Relaxed point defects in CoFe3N4 (P-43m)

Each is one defect in a periodic cell, named by the atoms that it adds and removes. Nearby atoms may have rearranged, and its site needn't be the most stable one. Unless it was free, the lattice is the bulk crystal's, which may come from another functional.

Cu in place of one Co atom (Co8CuFe27N36, net moment 13.5 μB), relaxed in r2SCAN:
72
Lattice="0 4.3606 8.7211 4.4684 -8.7211 0 8.9369 0 -4.3606" pbc="T T T"
N 10.045 -3.27 -3.273
N 7.795 -1.15 -3.204
Fe 8.935 -6.542 -2.178
Fe 6.694 -4.372 -2.172
Fe 11.17 -4.361 -2.188
Fe 8.925 -2.172 -2.186
Fe 6.695 -0.003 -2.168
N 7.812 -7.629 -1.09
N 5.574 -5.458 -1.079
N 10.052 -5.449 -1.093
N 7.813 -3.269 -1.091
N 5.572 -1.091 -1.078
N 10.041 -1.076 -1.093
N 7.823 1.088 -1.087
Fe 6.709 -6.533 0.007
Fe 11.175 -6.538 -0.002
Co 4.467 -4.367 0.006
Co 8.934 -4.355 -0.011
Fe 2.237 -2.191 -0.005
Fe 6.695 -2.183 0.006
Fe 11.162 -2.174 -0.014
Cu 0 0.001 0.001
Co 4.459 0.004 0.005
Co 8.936 0.008 0.001
N 3.356 -5.454 1.088
N 7.833 -5.441 1.092
N 12.295 -5.445 1.083
N 5.578 -3.273 1.099
N 10.047 -3.265 1.075
N 3.343 -1.09 1.092
N 7.819 -1.088 1.09
N 5.585 1.092 1.09
N 5.61 -7.568 1.154
Fe 4.479 -6.548 2.177
Fe 6.711 -4.357 2.184
Fe 11.168 -4.354 2.167
Fe 4.463 -2.179 2.182
Fe 8.935 -2.178 2.175
Fe 2.24 0.006 2.189
Fe 6.706 0.005 2.183
Fe 4.479 2.184 2.181
Fe 8.946 2.189 2.185
N 12.264 -3.208 3.207
N 5.591 -5.453 3.269
N 10.068 -5.45 3.269
N 3.35 -3.273 3.267
N 7.83 -3.267 3.273
N 5.588 -1.096 3.269
N 10.043 -1.082 3.266
N 3.37 1.089 3.275
N 7.826 1.092 3.276
Co 4.471 -4.366 4.354
Co 8.951 -4.357 4.36
Fe 6.701 -2.185 4.366
Fe 11.165 -2.171 4.355
Co 4.469 -0.014 4.363
Co 8.933 0.003 4.364
Fe 2.248 2.181 4.359
Fe 6.699 2.172 4.369
N 5.578 -3.281 5.446
N 3.35 -1.098 5.445
N 1.116 1.097 5.445
N 3.369 3.272 5.445
N 10.061 -3.267 5.455
N 7.82 -1.093 5.455
N 5.579 1.076 5.456
Fe 6.708 -4.365 6.532
Fe 4.458 -2.191 6.546
Fe 2.233 -0.001 6.533
Fe 4.469 2.176 6.542
N 3.358 1.08 7.628
N 1.14 3.208 7.568

Cu in place of one Fe atom (Co9CuFe26N36, net moment 5.1 μB), relaxed in r2SCAN:
72
Lattice="0 4.3606 8.7211 4.4684 -8.7211 0 8.9369 0 -4.3606" pbc="T T T"
N 10.061 -3.261 -3.261
N 7.85 -1.08 -3.267
Fe 8.937 -6.544 -2.176
Fe 6.708 -4.371 -2.174
Fe 11.17 -4.347 -2.175
Fe 8.94 -2.182 -2.166
Fe 6.72 0.006 -2.181
N 7.816 -7.642 -1.092
N 5.588 -5.455 -1.09
N 10.053 -5.454 -1.087
N 7.824 -3.279 -1.085
N 5.6 -1.088 -1.096
N 7.842 1.089 -1.087
N 10.045 -1.15 -1.017
Co 4.479 -8.703 -0.01
Fe 6.69 -6.557 0.011
Fe 11.172 -6.545 0
Co 4.471 -4.36 -0.003
Co 8.93 -4.373 0.009
Fe 2.255 -2.166 0.012
Fe 6.705 -2.184 0.004
Fe 11.156 -2.163 -0.008
Co 4.466 -0.012 -0.007
Co 8.945 -0.009 0.012
N 5.578 -7.566 1.022
N 3.365 -1.153 1.022
N 7.816 -5.461 1.103
N 12.296 -5.452 1.085
N 3.35 -5.443 1.093
N 5.59 -3.278 1.094
N 10.049 -3.269 1.088
N 7.814 -1.087 1.102
N 5.57 1.087 1.092
Fe 4.47 -6.536 2.172
Fe 6.706 -4.373 2.186
Fe 11.173 -4.353 2.166
Fe 4.471 -2.183 2.173
Fe 8.935 -2.177 2.183
Cu 2.239 0.003 2.184
Fe 6.696 0.006 2.187
Fe 4.477 2.186 2.195
Fe 8.947 2.185 2.18
N 5.59 -5.456 3.266
N 10.067 -5.44 3.272
N 3.348 -3.264 3.267
N 7.822 -3.267 3.273
N 12.286 -3.263 3.259
N 5.567 -1.083 3.272
N 10.054 -1.082 3.271
N 7.83 1.095 3.272
N 3.367 1.158 3.343
Co 4.471 -4.36 4.352
Co 8.943 -4.355 4.363
Fe 6.697 -2.179 4.358
Fe 11.173 -2.172 4.36
Co 4.467 0.017 4.372
Co 8.947 0.009 4.366
Fe 2.256 2.171 4.352
Fe 6.72 2.189 4.366
N 5.583 -3.272 5.448
N 7.828 -1.094 5.447
N 10.059 -3.265 5.453
N 3.345 -1.076 5.45
N 1.124 1.089 5.451
N 5.603 1.093 5.459
N 3.357 3.274 5.451
Fe 6.707 -4.366 6.542
Fe 4.465 -2.176 6.532
Fe 2.238 0.011 6.538
Fe 4.483 2.182 6.541
N 3.355 1.095 7.63
N 1.125 3.279 7.631

Cu in place of one N atom (Co9CuFe27N35, net moment 9.9 μB), relaxed in r2SCAN:
72
Lattice="0 4.3606 8.7211 4.4684 -8.7211 0 8.9369 0 -4.3606" pbc="T T T"
N 10.044 -3.288 -3.243
N 7.745 -1.152 -3.216
Fe 8.905 -6.519 -2.154
Fe 11.203 -4.384 -2.188
Fe 6.739 -4.32 -2.207
Fe 8.94 -2.198 -2.158
Fe 6.688 0.03 -2.175
N 5.522 -5.342 -1.172
N 10.077 -5.458 -1.1
N 7.818 -3.245 -1.072
N 5.579 -1.071 -1.09
N 7.867 1.099 -1.135
N 7.757 -7.587 -1.02
N 9.999 -1.169 -0.982
Fe 6.87 -6.118 -0.197
Fe 11.194 -6.555 -0.019
Co 4.462 -4.34 0.025
Co 8.981 -4.335 -0.016
Fe 2.21 -2.196 0.044
Fe 6.695 -2.149 0.014
Co 4.516 0.028 0.02
Co 8.944 0.029 0.026
Cu 1.851 0.392 0.39
N 3.394 -5.504 1.098
N 12.294 -5.459 1.071
N 7.884 -5.37 1.146
N 10.058 -3.264 1.106
N 5.56 -3.227 1.108
N 7.824 -1.068 1.103
N 3.298 -1.013 1.135
N 5.597 1.121 1.11
Fe 4.546 -6.651 2.072
Fe 8.955 -6.513 2.21
Fe 11.148 -4.391 2.159
Fe 6.667 -4.35 2.169
Fe 4.44 -2.152 2.201
Fe 8.928 -2.172 2.188
Fe 6.699 0.011 2.186
Fe 8.919 2.23 2.229
Fe 2.406 -0.188 2.603
N 5.57 -5.513 3.204
N 12.214 -3.226 3.202
N 10.034 -5.423 3.297
N 3.373 -3.303 3.274
N 7.792 -3.269 3.259
N 5.586 -1.081 3.273
N 10.05 -1.096 3.287
N 7.817 1.09 3.272
N 3.407 1.161 3.359
Co 13.021 -4.465 4.258
Co 4.491 -4.406 4.329
Fe 6.672 2.169 4.344
Co 8.901 -4.341 4.377
Fe 2.28 -2.211 4.392
Fe 6.696 -2.173 4.355
Fe 11.157 -2.187 4.385
Co 4.499 -0.001 4.397
Co 8.937 0.006 4.356
Fe 2.193 2.188 4.383
N 5.555 -3.26 5.428
N 7.824 -1.082 5.429
N 10.008 -3.247 5.479
N 3.344 -1.069 5.479
N 1.092 1.122 5.505
N 5.578 1.121 5.469
N 3.318 3.279 5.468
Fe 6.666 -4.328 6.52
Fe 4.465 -2.163 6.518
Fe 2.223 0.018 6.576
Fe 4.445 2.2 6.559
N 3.343 1.117 7.661
N 1.065 3.342 7.709
